Relaxed crystal structures

Ga11Si36C36SbN12 (Cm), relaxed in r2SCAN:
{"group": "Cm", "cell": {"a": 10.752, "b": 18.65, "c": 11.465, "beta": 117.41}, "sites": [["Ga", "2a", 0, 0, 0], ["Ga", "2a", 0.2495, 0, 0.4995], ["Ga", "2a", 0.4994, 0, 0.0025], ["Ga", "4b", 0.2457, 0.1658, 0.5008], ["Ga", "4b", 0.2478, 0.3282, 0.4998], ["Ga", "4b", 0.4988, 0.1675, 0.9978], ["Ga", "4b", 0.4993, 0.3331, 0.0008], ["Si", "2a", 0.0451, 0, 0.7514], ["Si", "2a", 0.2879, 0, 0.2454], ["Si", "2a", 0.5392, 0, 0.7459], ["Si", "2a", 0.7862, 0, 0.2467], ["Si", "4b", 0.0319, 0.4123, 0.2466], ["Si", "4b", 0.036, 0.083, 0.2502], ["Si", "4b", 0.0357, 0.2493, 0.2497], ["Si", "4b", 0.0391, 0.1669, 0.747], ["Si", "4b", 0.0393, 0.3333, 0.7461], ["Si", "4b", 0.2454, 0.25, 0.9944], ["Si", "4b", 0.2451, 0.4166, 0.9954], ["Si", "4b", 0.2459, 0.0838, 0.9951], ["Si", "4b", 0.2863, 0.1671, 0.2469], ["Si", "4b", 0.2872, 0.2498, 0.7503], ["Si", "4b", 0.2871, 0.3332, 0.2461], ["Si", "4b", 0.2888, 0.0833, 0.7512], ["Si", "4b", 0.2901, 0.4158, 0.7544], ["Si", "4b", 0.4919, 0.086, 0.4922], ["Si", "4b", 0.493, 0.2504, 0.4936], ["Si", "4b", 0.4964, 0.416, 0.4963], ["C", "2a", 0.0943, 0, 0.1981], ["C", "2a", 0.1435, 0, 0.9344], ["C", "2a", 0.3458, 0, 0.6979], ["C", "2a", 0.3905, 0, 0.43], ["C", "2a", 0.5936, 0, 0.2038], ["C", "2a", 0.6388, 0, 0.9317], ["C", "2a", 0.8592, 0, 0.715], ["C", "2a", 0.8909, 0, 0.4335], ["C", "4b", 0.0893, 0.2499, 0.6811], ["C", "4b", 0.091, 0.0835, 0.6831], ["C", "4b", 0.0909, 0.4167, 0.6808], ["C", "4b", 0.0929, 0.1662, 0.1975], ["C", "4b", 0.0935, 0.3314, 0.1935], ["C", "4b", 0.1387, 0.1668, 0.9312], ["C", "4b", 0.1394, 0.3334, 0.9304], ["C", "4b", 0.3361, 0.0841, 0.1803], ["C", "4b", 0.3384, 0.25, 0.1817], ["C", "4b", 0.3381, 0.4169, 0.1826], ["C", "4b", 0.3455, 0.3331, 0.6981], ["C", "4b", 0.3458, 0.1665, 0.6987], ["C", "4b", 0.3824, 0.1683, 0.4317], ["C", "4b", 0.3873, 0.3337, 0.4313], ["Sb", "2a", 0.7312, 0, 0.5003], ["N", "4b", 0.1005, 0.3975, 0.4165], ["N", "4b", 0.1149, 0.2468, 0.428], ["N", "4b", 0.1167, 0.0823, 0.4289], ["N", "4b", 0.3676, 0.2502, 0.9283], ["N", "4b", 0.3692, 0.0835, 0.9297], ["N", "4b", 0.3689, 0.4163, 0.9314]]}

Ga11Si36BC36N12 (Cm), relaxed in r2SCAN:
{"group": "Cm", "cell": {"a": 10.681, "b": 18.504, "c": 11.412, "beta": 117.68}, "sites": [["Ga", "2a", 0, 0, 0], ["Ga", "2a", 0.2492, 0, 0.5002], ["Ga", "2a", 0.4989, 0, 0.9981], ["Ga", "4b", 0.0003, 0.3338, 0.0012], ["Ga", "4b", 0.2506, 0.1658, 0.4995], ["Ga", "4b", 0.2513, 0.3359, 0.5004], ["Ga", "4b", 0.4995, 0.3339, 0.9995], ["Si", "2a", 0.0342, 0, 0.7408], ["Si", "2a", 0.2895, 0, 0.2468], ["Si", "2a", 0.5393, 0, 0.7464], ["Si", "2a", 0.7872, 0, 0.249], ["Si", "4b", 0.0012, 0.419, 0.4957], ["Si", "4b", 0.0374, 0.0831, 0.2505], ["Si", "4b", 0.0389, 0.2503, 0.2509], ["Si", "4b", 0.0396, 0.1667, 0.7467], ["Si", "4b", 0.0397, 0.3335, 0.7466], ["Si", "4b", 0.0417, 0.4188, 0.2529], ["Si", "4b", 0.246, 0.083, 0.9938], ["Si", "4b", 0.2469, 0.2501, 0.9949], ["Si", "4b", 0.2466, 0.4172, 0.9939], ["Si", "4b", 0.2865, 0.4176, 0.7449], ["Si", "4b", 0.2873, 0.0834, 0.7493], ["Si", "4b", 0.2884, 0.25, 0.7501], ["Si", "4b", 0.29, 0.3332, 0.2469], ["Si", "4b", 0.2907, 0.1661, 0.2465], ["Si", "4b", 0.4908, 0.4173, 0.495], ["Si", "4b", 0.498, 0.2496, 0.4951], ["B", "2a", 0.745, 0, 0.4968], ["C", "2a", 0.0957, 0, 0.1978], ["C", "2a", 0.1362, 0, 0.9279], ["C", "2a", 0.3456, 0, 0.6978], ["C", "2a", 0.3891, 0, 0.4314], ["C", "2a", 0.5941, 0, 0.1939], ["C", "2a", 0.6393, 0, 0.9307], ["C", "2a", 0.8335, 0, 0.6741], ["C", "2a", 0.8706, 0, 0.4382], ["C", "4b", 0.0897, 0.0835, 0.6814], ["C", "4b", 0.0902, 0.4169, 0.6818], ["C", "4b", 0.0907, 0.2501, 0.6822], ["C", "4b", 0.0965, 0.1665, 0.1987], ["C", "4b", 0.0967, 0.3341, 0.2002], ["C", "4b", 0.1401, 0.1667, 0.9318], ["C", "4b", 0.1402, 0.3335, 0.9319], ["C", "4b", 0.3401, 0.4171, 0.1826], ["C", "4b", 0.3407, 0.2499, 0.182], ["C", "4b", 0.342, 0.0828, 0.1825], ["C", "4b", 0.3459, 0.1666, 0.6976], ["C", "4b", 0.3461, 0.3333, 0.6979], ["C", "4b", 0.3901, 0.3326, 0.4314], ["C", "4b", 0.3941, 0.165, 0.4314], ["N", "4b", 0.1149, 0.082, 0.429], ["N", "4b", 0.1213, 0.2509, 0.4298], ["N", "4b", 0.1335, 0.4269, 0.4365], ["N", "4b", 0.3684, 0.0834, 0.9281], ["N", "4b", 0.3682, 0.4177, 0.9256], ["N", "4b", 0.3698, 0.25, 0.9293]]}

ScGa11Si36C36N12 (Cm), relaxed in r2SCAN:
{"group": "Cm", "cell": {"a": 10.762, "b": 18.59, "c": 11.458, "beta": 117.71}, "sites": [["Sc", "2a", 0, 0, 0], ["Ga", "2a", 0.2351, 0, 0.4804], ["Ga", "2a", 0.4865, 0, 0.9835], ["Ga", "2a", 0.7375, 0, 0.4848], ["Ga", "4b", 0.2369, 0.167, 0.4843], ["Ga", "4b", 0.2373, 0.3334, 0.4841], ["Ga", "4b", 0.4872, 0.1671, 0.9826], ["Ga", "4b", 0.4869, 0.3315, 0.9833], ["Si", "2a", 0.1975, 0, 0.7366], ["Si", "2a", 0.4479, 0, 0.2373], ["Si", "2a", 0.6981, 0, 0.7378], ["Si", "2a", 0.943, 0, 0.2358], ["Si", "4b", 0.1972, 0.1668, 0.7367], ["Si", "4b", 0.1972, 0.3333, 0.7372], ["Si", "4b", 0.1982, 0.4166, 0.2333], ["Si", "4b", 0.1993, 0.2503, 0.2337], ["Si", "4b", 0.2018, 0.0856, 0.2344], ["Si", "4b", 0.2371, 0.4167, 0.9888], ["Si", "4b", 0.241, 0.2503, 0.9892], ["Si", "4b", 0.2435, 0.085, 0.9893], ["Si", "4b", 0.4479, 0.0833, 0.7324], ["Si", "4b", 0.4475, 0.3334, 0.2372], ["Si", "4b", 0.4483, 0.4171, 0.7338], ["Si", "4b", 0.4486, 0.167, 0.2371], ["Si", "4b", 0.4487, 0.25, 0.7331], ["Si", "4b", 0.4905, 0.2499, 0.4891], ["Si", "4b", 0.4901, 0.4165, 0.489], ["Si", "4b", 0.491, 0.0833, 0.4894], ["C", "2a", 0.0968, 0, 0.551], ["C", "2a", 0.1372, 0, 0.2774], ["C", "2a", 0.3462, 0, 0.0523], ["C", "2a", 0.3905, 0, 0.7851], ["C", "2a", 0.5966, 0, 0.5523], ["C", "2a", 0.6411, 0, 0.2857], ["C", "2a", 0.8356, 0, 0.0539], ["C", "2a", 0.8891, 0, 0.7831], ["C", "4b", 0.0969, 0.1668, 0.5521], ["C", "4b", 0.0972, 0.3333, 0.5524], ["C", "4b", 0.1412, 0.1673, 0.2867], ["C", "4b", 0.1416, 0.3333, 0.2863], ["C", "4b", 0.1452, 0.4165, 0.8013], ["C", "4b", 0.1464, 0.25, 0.8019], ["C", "4b", 0.1467, 0.0834, 0.8017], ["C", "4b", 0.347, 0.3339, 0.0521], ["C", "4b", 0.3501, 0.1679, 0.0521], ["C", "4b", 0.3904, 0.1667, 0.7845], ["C", "4b", 0.3906, 0.3332, 0.7854], ["C", "4b", 0.3962, 0.4164, 0.302], ["C", "4b", 0.3967, 0.25, 0.3017], ["C", "4b", 0.3981, 0.0836, 0.3025], ["N", "4b", 0.1149, 0.4157, 0.0543], ["N", "4b", 0.119, 0.2506, 0.0549], ["N", "4b", 0.1263, 0.0901, 0.0584], ["N", "4b", 0.3667, 0.0831, 0.553], ["N", "4b", 0.3681, 0.25, 0.5546], ["N", "4b", 0.3681, 0.4164, 0.5545]]}

Ga11Si36C36BiN12 (Cm), relaxed in r2SCAN:
{"group": "Cm", "cell": {"a": 10.775, "b": 18.649, "c": 11.483, "beta": 117.51}, "sites": [["Ga", "2a", 0, 0, 0], ["Ga", "2a", 0.25, 0, 0.5033], ["Ga", "2a", 0.5006, 0, 0.0037], ["Ga", "4b", 0.0013, 0.1675, 0.0049], ["Ga", "4b", 0.0006, 0.3329, 0.002], ["Ga", "4b", 0.2529, 0.3287, 0.5032], ["Ga", "4b", 0.2537, 0.1667, 0.5017], ["Si", "2a", 0.2121, 0, 0.7574], ["Si", "2a", 0.4554, 0, 0.2509], ["Si", "2a", 0.7106, 0, 0.757], ["Si", "2a", 0.961, 0, 0.2566], ["Si", "4b", 0.0006, 0.416, 0.5073], ["Si", "4b", 0.0071, 0.2507, 0.5091], ["Si", "4b", 0.0102, 0.0869, 0.5105], ["Si", "4b", 0.2097, 0.4158, 0.2472], ["Si", "4b", 0.2113, 0.0833, 0.2514], ["Si", "4b", 0.213, 0.2499, 0.2525], ["Si", "4b", 0.2128, 0.3333, 0.7568], ["Si", "4b", 0.2139, 0.1673, 0.7561], ["Si", "4b", 0.2541, 0.0837, 0.0078], ["Si", "4b", 0.2548, 0.25, 0.0086], ["Si", "4b", 0.2548, 0.4163, 0.0074], ["Si", "4b", 0.4611, 0.1668, 0.2561], ["Si", "4b", 0.461, 0.3332, 0.2566], ["Si", "4b", 0.4632, 0.0832, 0.7528], ["Si", "4b", 0.4643, 0.2493, 0.7532], ["Si", "4b", 0.4687, 0.4124, 0.7565], ["C", "2a", 0.1089, 0, 0.5724], ["C", "2a", 0.1543, 0, 0.3048], ["C", "2a", 0.356, 0, 0.068], ["C", "2a", 0.4055, 0, 0.8048], ["C", "2a", 0.5984, 0, 0.5737], ["C", "2a", 0.6393, 0, 0.2813], ["C", "2a", 0.8609, 0, 0.0708], ["C", "2a", 0.9046, 0, 0.7981], ["C", "4b", 0.1126, 0.3342, 0.5715], ["C", "4b", 0.1184, 0.169, 0.5712], ["C", "4b", 0.1543, 0.1666, 0.3039], ["C", "4b", 0.1548, 0.3332, 0.3048], ["C", "4b", 0.1614, 0.4165, 0.8209], ["C", "4b", 0.1615, 0.25, 0.8212], ["C", "4b", 0.164, 0.0842, 0.8226], ["C", "4b", 0.3611, 0.3332, 0.0723], ["C", "4b", 0.3615, 0.1667, 0.0718], ["C", "4b", 0.4063, 0.3316, 0.8088], ["C", "4b", 0.4068, 0.1665, 0.8055], ["C", "4b", 0.409, 0.0834, 0.32], ["C", "4b", 0.4095, 0.4166, 0.3219], ["C", "4b", 0.4108, 0.2498, 0.3217], ["Bi", "2a", 0.7651, 0, 0.5062], ["N", "4b", 0.1307, 0.0834, 0.0728], ["N", "4b", 0.1311, 0.4157, 0.0704], ["N", "4b", 0.1327, 0.2501, 0.0745], ["N", "4b", 0.38, 0.0835, 0.5739], ["N", "4b", 0.3855, 0.2472, 0.5749], ["N", "4b", 0.4024, 0.398, 0.5862]]}

Ga12Si36C36AsN11 (Cm), relaxed in r2SCAN:
{"group": "Cm", "cell": {"a": 10.794, "b": 18.633, "c": 11.531, "beta": 117.7}, "sites": [["Ga", "4b", 0, 0.0834, 0], ["Ga", "4b", 0.0013, 0.25, 0.0014], ["Ga", "4b", 0.2456, 0.0845, 0.501], ["Ga", "4b", 0.2514, 0.2481, 0.5006], ["Ga", "4b", 0.2697, 0.4032, 0.512], ["Ga", "4b", 0.4989, 0.0852, 0.995], ["Si", "2a", 0.0379, 0, 0.2506], ["Si", "2a", 0.2441, 0, 0.9924], ["Si", "2a", 0.2875, 0, 0.7506], ["Si", "2a", 0.4783, 0, 0.5057], ["Si", "2a", 0.5263, 0, 0.2227], ["Si", "2a", 0.7468, 0, 0.9946], ["Si", "2a", 0.7875, 0, 0.7496], ["Si", "2a", 0.9959, 0, 0.4948], ["Si", "4b", 0.0387, 0.1668, 0.2503], ["Si", "4b", 0.0387, 0.333, 0.2501], ["Si", "4b", 0.04, 0.2502, 0.7474], ["Si", "4b", 0.0397, 0.416, 0.7496], ["Si", "4b", 0.0418, 0.084, 0.7492], ["Si", "4b", 0.2473, 0.1667, 0.9955], ["Si", "4b", 0.2476, 0.3327, 0.996], ["Si", "4b", 0.2877, 0.1671, 0.7507], ["Si", "4b", 0.2888, 0.0832, 0.247], ["Si", "4b", 0.2895, 0.416, 0.2457], ["Si", "4b", 0.2904, 0.2498, 0.2477], ["Si", "4b", 0.29, 0.3325, 0.7539], ["Si", "4b", 0.4971, 0.1665, 0.4954], ["Si", "4b", 0.4992, 0.3321, 0.4942], ["C", "2a", 0.0896, 0, 0.6825], ["C", "2a", 0.335, 0, 0.1768], ["C", "2a", 0.5882, 0, 0.6889], ["C", "2a", 0.8405, 0, 0.1821], ["C", "4b", 0.0908, 0.1671, 0.6818], ["C", "4b", 0.0914, 0.3336, 0.6829], ["C", "4b", 0.094, 0.4146, 0.1898], ["C", "4b", 0.0954, 0.0832, 0.1978], ["C", "4b", 0.097, 0.2498, 0.1984], ["C", "4b", 0.14, 0.2498, 0.932], ["C", "4b", 0.141, 0.0837, 0.9323], ["C", "4b", 0.1416, 0.416, 0.9322], ["C", "4b", 0.3412, 0.1665, 0.183], ["C", "4b", 0.3414, 0.3328, 0.1824], ["C", "4b", 0.3455, 0.0836, 0.6993], ["C", "4b", 0.3466, 0.2497, 0.6987], ["C", "4b", 0.3514, 0.4147, 0.7056], ["C", "4b", 0.3833, 0.0848, 0.4325], ["C", "4b", 0.3905, 0.2497, 0.4321], ["C", "4b", 0.3951, 0.4146, 0.4306], ["As", "2a", 0.6337, 0, 0.4368], ["N", "2a", 0.1182, 0, 0.4294], ["N", "2a", 0.3689, 0, 0.9288], ["N", "2a", 0.8688, 0, 0.9286], ["N", "4b", 0.1194, 0.1674, 0.4283], ["N", "4b", 0.1186, 0.33, 0.4286], ["N", "4b", 0.368, 0.1675, 0.9283], ["N", "4b", 0.3698, 0.3326, 0.9313]]}

Ga12Si36C36PN11 (Cm), relaxed in r2SCAN:
{"group": "Cm", "cell": {"a": 10.784, "b": 18.621, "c": 11.521, "beta": 117.7}, "sites": [["Ga", "4b", 0, 0.0834, 0], ["Ga", "4b", 0.0011, 0.25, 0.0012], ["Ga", "4b", 0.2463, 0.0843, 0.5009], ["Ga", "4b", 0.2512, 0.2485, 0.5006], ["Ga", "4b", 0.2662, 0.4058, 0.51], ["Ga", "4b", 0.499, 0.0849, 0.9958], ["Si", "2a", 0.038, 0, 0.2505], ["Si", "2a", 0.2445, 0, 0.9926], ["Si", "2a", 0.2876, 0, 0.7505], ["Si", "2a", 0.4812, 0, 0.5042], ["Si", "2a", 0.5282, 0, 0.227], ["Si", "2a", 0.7468, 0, 0.9946], ["Si", "2a", 0.7876, 0, 0.7497], ["Si", "2a", 0.996, 0, 0.4947], ["Si", "4b", 0.0386, 0.1668, 0.2503], ["Si", "4b", 0.0386, 0.3331, 0.2501], ["Si", "4b", 0.0399, 0.2501, 0.7472], ["Si", "4b", 0.0397, 0.4161, 0.7492], ["Si", "4b", 0.0414, 0.0839, 0.7487], ["Si", "4b", 0.2472, 0.1667, 0.9954], ["Si", "4b", 0.2474, 0.3328, 0.9958], ["Si", "4b", 0.2878, 0.167, 0.7506], ["Si", "4b", 0.2889, 0.0832, 0.2469], ["Si", "4b", 0.2903, 0.2498, 0.2475], ["Si", "4b", 0.2897, 0.3326, 0.7532], ["Si", "4b", 0.2895, 0.4161, 0.2459], ["Si", "4b", 0.497, 0.1665, 0.4952], ["Si", "4b", 0.4988, 0.3323, 0.4943], ["C", "2a", 0.0898, 0, 0.6824], ["C", "2a", 0.3358, 0, 0.1775], ["C", "2a", 0.5886, 0, 0.6879], ["C", "2a", 0.8405, 0, 0.1821], ["C", "4b", 0.0907, 0.167, 0.6818], ["C", "4b", 0.0913, 0.3335, 0.6827], ["C", "4b", 0.0943, 0.4149, 0.1911], ["C", "4b", 0.0955, 0.0832, 0.1978], ["C", "4b", 0.0968, 0.2498, 0.1984], ["C", "4b", 0.14, 0.2499, 0.9319], ["C", "4b", 0.1408, 0.0837, 0.9321], ["C", "4b", 0.1413, 0.4161, 0.9321], ["C", "4b", 0.3411, 0.1665, 0.1828], ["C", "4b", 0.3413, 0.3329, 0.1823], ["C", "4b", 0.3456, 0.0836, 0.6991], ["C", "4b", 0.3465, 0.2498, 0.6986], ["C", "4b", 0.3506, 0.415, 0.7044], ["C", "4b", 0.3843, 0.0846, 0.4323], ["C", "4b", 0.3904, 0.2498, 0.432], ["C", "4b", 0.3942, 0.415, 0.4308], ["P", "2a", 0.6315, 0, 0.4359], ["N", "2a", 0.1184, 0, 0.4293], ["N", "2a", 0.3689, 0, 0.9288], ["N", "2a", 0.8688, 0, 0.9286], ["N", "4b", 0.1194, 0.1673, 0.4285], ["N", "4b", 0.1187, 0.3305, 0.4287], ["N", "4b", 0.3682, 0.1674, 0.9284], ["N", "4b", 0.3697, 0.3328, 0.9309]]}

LuGa11Si36C36N12 (Cm), relaxed in r2SCAN:
{"group": "Cm", "cell": {"a": 10.776, "b": 18.61, "c": 11.471, "beta": 117.7}, "sites": [["Lu", "2a", 0, 0, 0], ["Ga", "2a", 0.2349, 0, 0.4814], ["Ga", "2a", 0.4864, 0, 0.9853], ["Ga", "2a", 0.7376, 0, 0.4864], ["Ga", "4b", 0.2372, 0.1672, 0.4863], ["Ga", "4b", 0.2372, 0.3332, 0.4854], ["Ga", "4b", 0.4875, 0.1674, 0.9839], ["Ga", "4b", 0.4876, 0.3306, 0.985], ["Si", "2a", 0.1975, 0, 0.7382], ["Si", "2a", 0.448, 0, 0.2391], ["Si", "2a", 0.6967, 0, 0.7376], ["Si", "2a", 0.9422, 0, 0.2378], ["Si", "4b", 0.1973, 0.1669, 0.7384], ["Si", "4b", 0.1973, 0.3334, 0.7388], ["Si", "4b", 0.1981, 0.4165, 0.2348], ["Si", "4b", 0.1997, 0.2505, 0.2355], ["Si", "4b", 0.2032, 0.0864, 0.2369], ["Si", "4b", 0.2359, 0.4167, 0.9906], ["Si", "4b", 0.2417, 0.2505, 0.9909], ["Si", "4b", 0.2449, 0.0858, 0.9913], ["Si", "4b", 0.4478, 0.0832, 0.7338], ["Si", "4b", 0.4479, 0.3334, 0.2389], ["Si", "4b", 0.4476, 0.4169, 0.7334], ["Si", "4b", 0.4492, 0.1672, 0.2386], ["Si", "4b", 0.4489, 0.25, 0.7347], ["Si", "4b", 0.4903, 0.4163, 0.4903], ["Si", "4b", 0.4909, 0.0834, 0.4908], ["Si", "4b", 0.4907, 0.2499, 0.4908], ["C", "2a", 0.0968, 0, 0.5524], ["C", "2a", 0.137, 0, 0.2777], ["C", "2a", 0.3456, 0, 0.054], ["C", "2a", 0.3905, 0, 0.7867], ["C", "2a", 0.5954, 0, 0.5527], ["C", "2a", 0.6412, 0, 0.2871], ["C", "2a", 0.8312, 0, 0.0574], ["C", "2a", 0.8856, 0, 0.7776], ["C", "4b", 0.0972, 0.1668, 0.5539], ["C", "4b", 0.0974, 0.3333, 0.5541], ["C", "4b", 0.1416, 0.1676, 0.2891], ["C", "4b", 0.1419, 0.3333, 0.288], ["C", "4b", 0.1452, 0.4166, 0.8028], ["C", "4b", 0.1466, 0.0835, 0.8033], ["C", "4b", 0.1466, 0.25, 0.8036], ["C", "4b", 0.3474, 0.3342, 0.0538], ["C", "4b", 0.3515, 0.1685, 0.0536], ["C", "4b", 0.3904, 0.1667, 0.786], ["C", "4b", 0.3908, 0.3333, 0.7869], ["C", "4b", 0.3964, 0.4162, 0.3038], ["C", "4b", 0.397, 0.2501, 0.3034], ["C", "4b", 0.3989, 0.0838, 0.3044], ["N", "4b", 0.1138, 0.4154, 0.0559], ["N", "4b", 0.1199, 0.2511, 0.0568], ["N", "4b", 0.1307, 0.0935, 0.0624], ["N", "4b", 0.3666, 0.0831, 0.5545], ["N", "4b", 0.368, 0.416, 0.5548], ["N", "4b", 0.3685, 0.2501, 0.5563]]}

InGa11Si36C36N12 (Cm), relaxed in r2SCAN:
{"group": "Cm", "cell": {"a": 10.756, "b": 18.583, "c": 11.479, "beta": 117.68}, "sites": [["In", "2a", 0, 0, 0], ["Ga", "2a", 0.2483, 0, 0.4988], ["Ga", "2a", 0.4989, 0, 0.9987], ["Ga", "2a", 0.7489, 0, 0.4999], ["Ga", "4b", 0.2481, 0.3331, 0.4982], ["Ga", "4b", 0.2487, 0.167, 0.4993], ["Ga", "4b", 0.4981, 0.1671, 0.9993], ["Ga", "4b", 0.4976, 0.3319, 0.9986], ["Si", "2a", 0.0393, 0, 0.7441], ["Si", "2a", 0.2906, 0, 0.2486], ["Si", "2a", 0.5378, 0, 0.7452], ["Si", "2a", 0.7879, 0, 0.2455], ["Si", "4b", 0.0363, 0.25, 0.2491], ["Si", "4b", 0.0374, 0.0838, 0.252], ["Si", "4b", 0.0372, 0.333, 0.7455], ["Si", "4b", 0.0368, 0.4167, 0.2494], ["Si", "4b", 0.0375, 0.1666, 0.7452], ["Si", "4b", 0.2426, 0.4154, 0.9928], ["Si", "4b", 0.2441, 0.2497, 0.9931], ["Si", "4b", 0.2478, 0.0836, 0.993], ["Si", "4b", 0.2845, 0.4155, 0.7476], ["Si", "4b", 0.286, 0.2498, 0.7487], ["Si", "4b", 0.2868, 0.0835, 0.7489], ["Si", "4b", 0.2878, 0.1666, 0.2453], ["Si", "4b", 0.2877, 0.3332, 0.2454], ["Si", "4b", 0.4952, 0.0835, 0.4938], ["Si", "4b", 0.4947, 0.25, 0.4932], ["Si", "4b", 0.4948, 0.4163, 0.4938], ["C", "2a", 0.1012, 0, 0.2102], ["C", "2a", 0.1482, 0, 0.9262], ["C", "2a", 0.3444, 0, 0.697], ["C", "2a", 0.3903, 0, 0.4323], ["C", "2a", 0.5944, 0, 0.1969], ["C", "2a", 0.6388, 0, 0.9301], ["C", "2a", 0.8453, 0, 0.6992], ["C", "2a", 0.8884, 0, 0.4306], ["C", "4b", 0.0877, 0.4164, 0.6801], ["C", "4b", 0.0887, 0.0836, 0.6801], ["C", "4b", 0.0885, 0.25, 0.6805], ["C", "4b", 0.0942, 0.1666, 0.1969], ["C", "4b", 0.0943, 0.3333, 0.1972], ["C", "4b", 0.1359, 0.3324, 0.9303], ["C", "4b", 0.1379, 0.1662, 0.9301], ["C", "4b", 0.3385, 0.2499, 0.1804], ["C", "4b", 0.3389, 0.0832, 0.1808], ["C", "4b", 0.3389, 0.4166, 0.1806], ["C", "4b", 0.3441, 0.1668, 0.6966], ["C", "4b", 0.3439, 0.3329, 0.6956], ["C", "4b", 0.3879, 0.1666, 0.43], ["C", "4b", 0.3878, 0.3332, 0.4299], ["N", "4b", 0.1169, 0.25, 0.4275], ["N", "4b", 0.1178, 0.084, 0.4298], ["N", "4b", 0.1177, 0.4167, 0.4281], ["N", "4b", 0.3597, 0.411, 0.9236], ["N", "4b", 0.3661, 0.2493, 0.9273], ["N", "4b", 0.3698, 0.0841, 0.9277]]}

Ga11AlSi36C36N12 (Cm), relaxed in r2SCAN:
{"group": "Cm", "cell": {"a": 10.727, "b": 18.547, "c": 11.448, "beta": 117.69}, "sites": [["Ga", "2a", 0, 0, 0], ["Ga", "2a", 0.2502, 0, 0.4999], ["Ga", "2a", 0.5002, 0, 0.0002], ["Ga", "4b", 0, 0.1666, 0.9998], ["Ga", "4b", 0.0002, 0.3334, 0.0002], ["Ga", "4b", 0.2499, 0.1666, 0.4999], ["Ga", "4b", 0.2496, 0.3335, 0.4998], ["Al", "2a", 0.7554, 0, 0.5045], ["Si", "2a", 0.2107, 0, 0.7534], ["Si", "2a", 0.4621, 0, 0.2548], ["Si", "2a", 0.7101, 0, 0.7526], ["Si", "2a", 0.9606, 0, 0.2534], ["Si", "4b", 0.0033, 0.0832, 0.5053], ["Si", "4b", 0.0033, 0.25, 0.5053], ["Si", "4b", 0.0041, 0.417, 0.5055], ["Si", "4b", 0.2104, 0.3333, 0.7534], ["Si", "4b", 0.2105, 0.1666, 0.7535], ["Si", "4b", 0.212, 0.0833, 0.2499], ["Si", "4b", 0.2119, 0.25, 0.2498], ["Si", "4b", 0.2121, 0.4171, 0.2508], ["Si", "4b", 0.2535, 0.25, 0.0054], ["Si", "4b", 0.2534, 0.4167, 0.0056], ["Si", "4b", 0.2537, 0.0832, 0.0057], ["Si", "4b", 0.4605, 0.1666, 0.2535], ["Si", "4b", 0.4605, 0.3334, 0.2533], ["Si", "4b", 0.4619, 0.0833, 0.7497], ["Si", "4b", 0.4619, 0.25, 0.7498], ["Si", "4b", 0.4619, 0.4168, 0.7497], ["C", "2a", 0.1104, 0, 0.5686], ["C", "2a", 0.1541, 0, 0.302], ["C", "2a", 0.3609, 0, 0.0693], ["C", "2a", 0.4042, 0, 0.802], ["C", "2a", 0.6119, 0, 0.5677], ["C", "2a", 0.6565, 0, 0.3062], ["C", "2a", 0.8603, 0, 0.0686], ["C", "2a", 0.9039, 0, 0.8019], ["C", "4b", 0.1098, 0.1666, 0.5686], ["C", "4b", 0.11, 0.3333, 0.5686], ["C", "4b", 0.154, 0.1667, 0.3019], ["C", "4b", 0.154, 0.3334, 0.3019], ["C", "4b", 0.1596, 0.0833, 0.8182], ["C", "4b", 0.1596, 0.25, 0.8182], ["C", "4b", 0.1596, 0.4167, 0.8181], ["C", "4b", 0.3602, 0.1667, 0.0686], ["C", "4b", 0.3602, 0.3334, 0.0685], ["C", "4b", 0.4041, 0.1667, 0.8019], ["C", "4b", 0.4039, 0.3334, 0.8016], ["C", "4b", 0.4096, 0.0834, 0.3183], ["C", "4b", 0.4096, 0.25, 0.3181], ["C", "4b", 0.4098, 0.4167, 0.3182], ["N", "4b", 0.131, 0.0833, 0.071], ["N", "4b", 0.1309, 0.25, 0.071], ["N", "4b", 0.1312, 0.4168, 0.0716], ["N", "4b", 0.379, 0.4184, 0.57], ["N", "4b", 0.3812, 0.0833, 0.571], ["N", "4b", 0.3807, 0.2502, 0.571]]}
